Relaxed structures from a DFT study of the aqueous equilibrium [Sb(C2H4NO2)(OH)2(H2O)] ⇌ [Sb(C2H4NO2)(OH)3]⁻ + H⁺; ligand, in any protonation state: glycinate

They can include metastable forms and fragments. Learned potentials proposed many of the starting structures.

A dissolved species (2 C, 8 H, 1 N, 5 O and 1 Sb atoms, singlet), relaxed in B3LYP-D4 in a continuum of water:
17
pbc="F F F"
Sb -1.289 -0.951 1.635
N 1.347 -0.508 -1.386
C 0.616 0.724 -1.769
C -0.865 0.63 -1.389
O -1.303 -0.504 -1.036
O -1.525 1.692 -1.423
H 2.351 -0.422 -1.585
H 1.213 -0.697 -0.352
H 0.714 0.883 -2.852
H 1.077 1.573 -1.247
O -1.559 1.045 1.66
O 0.719 -0.888 1.244
O -0.971 -0.707 3.632
H 0.996 -1.327 -1.898
H -1.774 1.395 0.776
H 1.2 -0.37 1.912
H -0.948 -1.568 4.081

A dissolved species (2 C, 6 H, 1 N, 4 O and 1 Sb atoms, singlet), relaxed in B3LYP-D4 in a continuum of water:
14
pbc="F F F"
Sb -1.692 0.235 0.26
N 0.155 -0.54 -0.785
C 1.337 -0.688 0.084
C 0.945 -0.984 1.534
O -0.272 -0.747 1.855
O 1.817 -1.402 2.312
H -0.103 -1.442 -1.202
H 0.342 0.097 -1.567
H 1.9 0.256 0.082
H 1.997 -1.483 -0.288
O -1.954 1.154 -1.579
O -0.696 1.869 0.876
H -2.878 1.064 -1.864
H -0.898 2.612 0.282

A dissolved species (2 C, 8 H, 1 N, 5 O and 1 Sb atoms, singlet), relaxed in B3LYP-D4 in a continuum of water:
17
pbc="F F F"
Sb -1.342 -1.11 1.546
N 1.157 -0.549 -1.544
C 0.596 0.816 -1.696
C -0.854 0.873 -1.208
O -1.439 -0.23 -0.995
O -1.347 2.009 -1.027
H 2.146 -0.579 -1.821
H 1.07 -0.857 -0.534
H 0.645 1.112 -2.753
H 1.213 1.508 -1.109
O -1.376 0.878 1.906
O 0.647 -1.175 1.067
O -0.986 -1.397 3.526
H 0.648 -1.23 -2.12
H -1.56 1.396 1.1
H 1.203 -0.762 1.75
H -0.422 -0.705 3.912

A dissolved species (2 C, 6 H, 1 N, 4 O and 1 Sb atoms, singlet), relaxed in B3LYP-D4 in a continuum of water:
14
pbc="F F F"
Sb 0.169 1.639 -0.342
N 0.47 -0.62 -1.311
C -0.166 -1.6 -0.434
C -1.271 -0.971 0.409
O -1.264 0.327 0.535
O -2.109 -1.679 0.967
H 0.031 -0.607 -2.235
H 1.463 -0.819 -1.448
H -0.591 -2.453 -0.982
H 0.576 -1.997 0.276
O 1.746 0.931 0.687
O -0.202 2.795 1.331
H 1.92 1.507 1.45
H -0.772 3.546 1.098

A dissolved species (2 C, 8 H, 1 N, 5 O and 1 Sb atoms, singlet), relaxed in B3LYP-D4 in a continuum of water:
17
pbc="F F F"
Sb -1.744 -0.267 -0.837
N -0.374 0.952 0.498
C 1.057 1.029 0.128
C 1.883 -0.174 0.601
O 1.358 -0.986 1.419
O 3.056 -0.234 0.167
H -0.782 1.894 0.482
H -0.464 0.615 1.464
H 1.146 1.134 -0.961
H 1.496 1.929 0.587
O -0.222 -1.192 -1.731
O -1.416 1.163 -2.241
O -1.049 -2.007 0.984
H -0.013 -2.035 -1.295
H -2.167 1.776 -2.288
H -0.147 -1.679 1.257
H -1.616 -1.916 1.766

A dissolved species (2 C, 8 H, 1 N, 5 O and 1 Sb atoms, singlet), relaxed in B3LYP-D4 in a continuum of water:
17
pbc="F F F"
Sb 1.159 -0.782 -0.242
N -0.948 -0.11 -0.964
C -2.128 -0.542 -0.185
C -2.376 0.301 1.073
O -3.38 -0.012 1.755
O -1.577 1.249 1.328
H -0.943 0.912 -1.059
H -1.014 -0.485 -1.916
H -1.997 -1.594 0.114
H -3.032 -0.488 -0.811
O 1.038 0.621 1.164
O 1.891 0.409 -1.687
O 3.479 -0.741 0.712
H 0.096 0.93 1.246
H 1.813 1.348 -1.445
H 3.812 0.168 0.8
H 4.108 -1.183 0.117

A dissolved species (2 C, 8 H, 1 N, 5 O and 1 Sb atoms, singlet), relaxed in B3LYP-D4 in a continuum of water:
17
pbc="F F F"
Sb -0.058 -1.819 1.394
N -0.207 0.496 -1.886
C -0.523 1.647 -1.006
C -1.392 1.236 0.188
O -1.719 0.016 0.284
O -1.693 2.147 0.991
H 0.39 0.784 -2.67
H 0.295 -0.261 -1.338
H -1.038 2.42 -1.593
H 0.424 2.064 -0.637
O 1.586 -2.712 2.201
O 0.6 -0.209 2.412
O 0.96 -1.398 -0.329
H 1.918 -1.333 -0.173
H -1.059 0.082 -2.282
H -0.053 0.51 2.403
H 1.571 -3.67 2.041

A dissolved species (2 C, 6 H, 1 N, 4 O and 1 Sb atoms, singlet), relaxed in B3LYP-D4 in a continuum of water:
14
pbc="F F F"
Sb -1.488 0.762 0.246
N -0.09 -1.194 0.823
C 0.649 -1.608 -0.368
C 0.848 -0.451 -1.34
O 0.078 0.593 -1.194
O 1.683 -0.528 -2.239
H 0.54 -0.883 1.566
H -0.658 -1.957 1.199
H 1.634 -2.041 -0.136
H 0.071 -2.371 -0.912
O -1.688 2.657 -0.536
O -0.298 1.47 1.717
H -0.844 3.126 -0.646
H -0.436 2.427 1.818

A dissolved species (2 C, 8 H, 1 N, 5 O and 1 Sb atoms, singlet), relaxed in B3LYP-D4 in a continuum of water:
17
pbc="F F F"
Sb -0.477 0.88 -0.129
N -0.134 -0.89 1.631
C 1.252 -1.341 1.562
C 2.172 -0.275 0.975
O 1.623 0.681 0.284
O 3.392 -0.353 1.136
H -0.792 -1.661 1.504
H -0.34 -0.456 2.533
H 1.323 -2.211 0.891
H 1.656 -1.646 2.539
O -0.548 -0.847 -1.174
O 0.323 1.822 -1.794
O -2.855 1.255 -1.582
H -0.506 -0.648 -2.124
H -0.329 2.446 -2.152
H -2.697 1.039 -2.515
H -3.063 2.203 -1.586

A dissolved species (2 C, 8 H, 1 N, 5 O and 1 Sb atoms, singlet), relaxed in B3LYP-D4 in a continuum of water:
17
pbc="F F F"
Sb -0.471 1.02 -0.188
N -0.223 -0.632 1.68
C 1.133 -1.173 1.652
C 2.116 -0.214 0.989
O 1.624 0.725 0.235
O 3.33 -0.362 1.15
H -0.927 -1.368 1.605
H -0.403 -0.124 2.549
H 1.149 -2.095 1.051
H 1.516 -1.425 2.652
O -0.642 -0.772 -1.112
O 0.253 1.88 -1.92
O -2.903 1.453 -1.641
H -0.691 -0.638 -2.073
H 0.998 1.383 -2.297
H -3.277 0.577 -1.829
H -2.582 1.765 -2.502

A dissolved species (2 C, 6 H, 1 N, 4 O and 1 Sb atoms, singlet), relaxed in B3LYP-D4 in a continuum of water:
14
pbc="F F F"
Sb 1.016 -1.283 -0.377
N 0.837 0.73 1.044
C -0.314 1.517 0.605
C -0.657 1.249 -0.856
O -0.179 0.159 -1.394
O -1.384 2.022 -1.478
H 1.709 1.252 0.929
H 0.765 0.467 2.029
H -0.167 2.599 0.735
H -1.201 1.229 1.19
O -0.406 -1.808 0.946
O 0.095 -2.612 -1.668
H -0.834 -2.63 0.652
H 0.721 -2.891 -2.356

A dissolved species (2 C, 8 H, 1 N, 5 O and 1 Sb atoms, singlet), relaxed in B3LYP-D4 in a continuum of water:
17
pbc="F F F"
Sb 0.008 -1.471 -1.757
N -0.241 0.846 1.413
C 0.021 2.066 0.611
C 0.924 1.785 -0.596
O 1.307 0.59 -0.777
O 1.216 2.768 -1.309
H -0.846 1.056 2.215
H -0.712 0.108 0.814
H -0.944 2.459 0.261
H 0.492 2.824 1.252
O 1.274 -2.282 -0.407
O -0.851 -3.304 -1.97
O -1.369 -0.873 -0.359
H 0.631 0.444 1.779
H 1.803 -1.566 -0.016
H -0.843 -3.822 -1.147
H -1.869 -1.63 -0.009

A dissolved species with 12 outer waters (2 C, 32 H, 1 N, 17 O and 1 Sb atoms, singlet), relaxed in B3LYP-D4 in a continuum of water:
53
pbc="F F F"
Sb -0.368 0.69 0.472
N -0.128 -0.396 2.67
C 1.282 -0.646 2.94
C 2.189 0.289 2.154
O 1.658 1.003 1.213
O 3.401 0.332 2.407
H -0.685 -1.256 2.758
H -0.504 0.319 3.3
H 1.546 -1.67 2.632
H 1.542 -0.552 4.007
O 0.112 -1.183 -0.076
O 0.504 1.458 -1.284
O -2.576 0.435 -1.285
H 0.406 -1.261 -1.013
H 1.412 1.118 -1.454
H -3.058 -0.41 -1.104
H -2.114 0.325 -2.144
O -0.342 4.014 -0.733
H -1.294 3.764 -0.685
H 0.086 3.186 -1.059
O 1.04 -1.623 -2.688
H 0.413 -0.997 -3.116
H 1.834 -1.078 -2.49
O -2.984 3.071 -0.595
H -3.596 3.475 -1.228
H -2.921 2.124 -0.866
O -1.548 -3.238 0.035
H -1.122 -3.782 -0.663
H -0.967 -2.426 0.045
O 2.976 0.273 -1.987
H 3.397 0.701 -2.747
H 3.646 0.32 -1.256
O -0.681 2.437 3.736
H -1.52 2.901 3.868
H -0.218 2.947 3.029
O 0.075 -4.19 -2.053
H 0.441 -3.313 -2.305
H -0.303 -4.548 -2.87
O -3.82 -1.922 -0.665
H -3.035 -2.492 -0.453
H -4.251 -2.351 -1.419
O -1.448 -3.138 2.807
H -1.524 -3.318 1.842
H -2.358 -3.171 3.137
O 0.816 3.768 1.79
H 1.404 3.009 1.627
H 0.361 3.903 0.922
O 4.803 0.527 0.026
H 5.457 -0.188 0.063
H 4.349 0.502 0.902
O -0.751 0.393 -3.355
H -0.769 0.959 -4.141
H -0.263 0.907 -2.645

A dissolved species (2 C, 7 H, 1 N, 5 O and 1 Sb atoms, charge -1, singlet), relaxed in B3LYP-D4 in a continuum of water:
16
pbc="F F F"
Sb -0.185 0.395 -1.616
N -0.254 -1.008 0.501
C 1.023 -1.192 1.197
C 1.48 0.035 1.996
O 0.724 1.049 2.039
O 2.59 -0.066 2.578
H -0.597 -1.911 0.164
H -0.965 -0.647 1.142
H 0.988 -2.04 1.904
H 1.806 -1.428 0.458
O -0.824 1.827 -3.003
O -0.377 1.916 -0.315
O -2.118 -0.257 -1.507
H -0.629 1.516 -3.901
H -0.037 1.626 0.567
H -2.626 0.186 -2.206

A dissolved species (2 C, 7 H, 1 N, 5 O and 1 Sb atoms, charge -1, singlet), relaxed in B3LYP-D4 in a continuum of water:
16
pbc="F F F"
Sb -1.631 -0.068 -0.677
N 0.881 0.556 -0.41
C 1.778 -0.596 -0.281
C 1.749 -1.254 1.104
O 2.468 -2.275 1.249
O 1.034 -0.732 2.009
H 1.022 1.208 0.365
H 1.103 1.067 -1.268
H 2.83 -0.327 -0.485
H 1.496 -1.359 -1.025
O -1.538 -0.089 1.33
O -3.677 -0.032 -0.321
O -1.789 1.959 -0.864
H -0.605 -0.26 1.611
H -4.158 -0.158 -1.154
H -0.964 2.359 -1.182

A dissolved species (2 C, 7 H, 1 N, 5 O and 1 Sb atoms, charge -1, singlet), relaxed in B3LYP-D4 in a continuum of water:
16
pbc="F F F"
Sb -0.511 -1.867 0.189
N -0.546 0.525 1.148
C 0.323 1.622 0.702
C -0.087 2.241 -0.639
O -1.068 1.741 -1.265
O 0.59 3.228 -1.024
H -0.346 0.317 2.129
H -1.525 0.82 1.117
H 0.355 2.442 1.44
H 1.353 1.247 0.599
O 1.477 -1.427 0.294
O -0.872 -0.957 -1.563
O -0.041 -3.495 -1.035
H 1.968 -2.14 -0.147
H -0.998 0.016 -1.433
H -0.072 -4.312 -0.511

A dissolved species (2 C, 7 H, 1 N, 5 O and 1 Sb atoms, charge -1, singlet), relaxed in B3LYP-D4 in a continuum of water:
16
pbc="F F F"
Sb 0.576 -0.639 -1.845
N -0.287 -1.14 0.596
C -0.236 -0.215 1.732
C -1.246 0.935 1.648
O -1.24 1.752 2.605
O -2.024 0.988 0.651
H 0.27 -1.971 0.811
H -1.245 -1.471 0.457
H -0.42 -0.73 2.692
H 0.772 0.225 1.804
O 2.034 0.398 -0.869
O -0.804 0.813 -1.775
O 1.184 0.373 -3.553
H 1.765 -0.196 -4.081
H 2.175 0.061 0.031
H -1.275 0.816 -0.904

A dissolved species with 12 outer waters (2 C, 31 H, 1 N, 17 O and 1 Sb atoms, charge -1, singlet), relaxed in B3LYP-D4 in a continuum of water:
52
pbc="F F F"
Sb 0.96 0.484 -1.369
N 0.89 -1.437 0.252
C 2.024 -1.573 1.166
C 1.975 -0.62 2.359
O 1.009 0.183 2.479
O 2.933 -0.703 3.179
H 0.89 -2.215 -0.418
H 0.007 -1.492 0.761
H 2.108 -2.595 1.573
H 2.961 -1.376 0.619
O 0.391 2.186 -2.48
O 0.485 1.625 0.215
O -0.948 -0.24 -1.675
H 0.5 1.914 -3.416
H 0.633 1.134 1.059
H -1.542 0.506 -1.908
O -1.477 -4.063 -0.258
H -2.21 -4.623 -0.554
H -1.885 -3.175 -0.074
O 0.173 4.267 0.47
H 0.58 4.699 -0.296
H 0.361 3.297 0.348
O 0.579 -3.547 -2.058
H -0.197 -3.772 -1.494
H 0.227 -2.95 -2.749
O 4.97 -2.491 2.872
H 4.231 -1.839 2.976
H 5.633 -2.216 3.523
O -2.538 3.789 0.115
H -2.512 3.261 -0.718
H -1.601 4.066 0.245
O -2.987 2.174 2.26
H -3.949 2.08 2.334
H -2.844 2.739 1.455
O -2.227 2.268 -2.176
H -2.68 2.496 -3.002
H -1.246 2.379 -2.359
O -1.767 -0.298 2.459
H -2.168 0.599 2.37
H -0.797 -0.149 2.454
O -0.483 -1.611 -3.937
H -1.284 -1.932 -4.377
H -0.795 -1.134 -3.121
O 0.596 0.779 -5.011
H 0.196 -0.071 -4.717
H 0.034 1.078 -5.741
O -2.492 -1.579 0.125
H -2.259 -1.156 0.988
H -1.944 -1.086 -0.537
O 2.901 0.934 5.358
H 2.905 0.343 4.562
H 3.677 0.662 5.871
